Relaxed surfaces of V2O5 (C2/m)

Miller indices refer to the conventional cell with roughly a = 11.6 Å, b = 3.6 Å, c = 9.4 Å, beta = 116.3°. A slab's termination, or an adsorbate's site, needn't be the most stable one. Unless it was free, the lattice is the bulk crystal's, which may come from another functional.

A (20-3) slab (40 O and 16 V atoms), relaxed in r2SCAN+rVV10:
56
Lattice="3.5852 0 0 -1.7926 15.1236 0 0 0 30.0479" pbc="T T F"
O 0 3.655 7.339
O 0 1.184 8.393
V 0 2.971 8.736
O 1.793 5.984 8.891
O 1.793 13.745 9.147
O 1.793 3.077 9.31
V 0 0.069 9.736
O 0 4.436 10.084
V 1.793 4.994 10.095
O 1.793 0.199 10.381
O 1.793 8.553 10.571
O 0 1.661 11.164
O 1.793 6.063 11.542
V 1.793 1.695 11.725
V 1.793 7.822 11.944
O 1.793 3.481 12.092
O 0 10.834 12.11
O 0 7.929 12.519
O 1.793 1.001 13.114
O 1.793 9.282 13.315
V 0 9.839 13.312
V 1.793 4.525 13.536
O 0 5.099 13.548
O 0 13.364 13.749
O 1.793 6.452 14.336
O 1.793 3.524 14.731
O 0 10.901 14.762
V 0 6.554 14.904
V 0 12.668 15.144
O 0 0.575 15.317
O 0 8.321 15.286
O 1.793 12.77 15.712
O 0 5.858 16.299
O 0 14.123 16.5
V 1.793 14.698 16.512
V 0 9.383 16.736
O 1.793 9.94 16.733
O 0 3.098 16.934
O 0 11.294 17.529
O 0 8.388 17.938
O 0 0.618 17.956
V 1.793 11.4 18.103
V 0 2.404 18.323
O 1.793 13.159 18.506
O 1.793 2.438 18.884
O 1.793 10.669 19.476
O 0 3.899 19.667
V 1.793 14.228 19.953
O 0 14.786 19.964
V 1.793 4.029 20.312
O 0 1.021 20.738
O 1.793 5.477 20.901
O 1.793 13.238 21.157
V 1.793 1.128 21.312
O 1.793 2.915 21.655
O 1.793 0.444 22.709

A (10-1) slab (30 O and 12 V atoms), relaxed in r2SCAN+rVV10:
42
Lattice="3.5852 0 0 0 10.8219 0 0 0 28.2791" pbc="T T F"
O 0 3.842 7.282
O 0 9.317 7.512
O 0 1.167 7.556
V 0 2.773 8.412
V 0 10.525 8.506
O 1.793 2.702 8.992
O 1.793 10.454 9.159
O 1.793 5.601 9.472
O 0 3.761 10.138
O 0 0.779 10.349
V 1.793 4.29 10.319
V 1.793 0.643 10.894
O 1.793 2.24 11.775
O 1.793 7.526 11.788
O 1.793 4.868 12.018
O 1.793 10.384 12.009
V 1.793 6.444 12.91
V 1.793 2.816 13.461
O 0 6.371 13.482
O 0 3.361 13.644
O 0 9.284 13.969
O 1.793 1.509 14.31
O 1.793 7.432 14.636
O 1.793 4.421 14.798
V 0 7.976 14.818
V 0 4.349 15.369
O 0 0.409 16.27
O 0 5.924 16.261
O 0 3.266 16.491
O 0 8.553 16.505
V 0 10.149 17.385
O 1.793 10.014 17.931
V 0 6.502 17.96
O 1.793 7.031 18.141
O 0 5.192 18.807
O 0 0.339 19.121
O 0 8.09 19.287
V 1.793 0.268 19.774
V 1.793 8.02 19.867
O 1.793 9.625 20.723
O 1.793 1.475 20.767
O 1.793 6.95 20.997

A (001) slab (30 O and 12 V atoms), relaxed in r2SCAN+rVV10 with the first 14 atoms held:
42
Lattice="3.5852 0 0 -1.7926 5.8091 0 0 0 37.821" pbc="T T F"
O 1.793 1.556 15.777
O 0 4.339 15.783
V 1.793 1.724 17.321
V 0 4.166 17.331
O 1.793 3.702 17.644
O 0 2.137 17.735
O 1.793 0.039 17.964
O 0 3.984 19.857
O 1.793 1.886 20.086
O 0 0.321 20.177
V 0 2.3 20.5
V 0 5.667 20.49
O 0 2.467 22.044
O 0 5.493 22.038
O 0 2.468 7.332
O 1.793 5.205 7.349
V 0 2.618 8.88
V 1.793 5.052 8.899
O 0 4.592 9.215
O 1.793 3.023 9.303
O 0 0.932 9.517
O 1.793 4.875 11.388
O 0 2.777 11.616
O 1.793 1.21 11.711
V 0 0.749 12.023
V 1.793 3.189 12.028
O 0 0.574 13.572
O 1.793 3.359 13.574
O 0 0.665 24.247
O 1.793 3.45 24.249
V 0 0.834 25.793
V 1.793 3.274 25.798
O 0 2.813 26.11
O 1.793 1.247 26.205
O 1.793 4.957 26.433
O 1.793 3.092 28.304
O 0 1 28.518
O 0 5.241 28.606
V 1.793 1.405 28.941
V 1.793 4.78 28.922
O 1.793 1.555 30.489
O 1.793 4.627 30.472
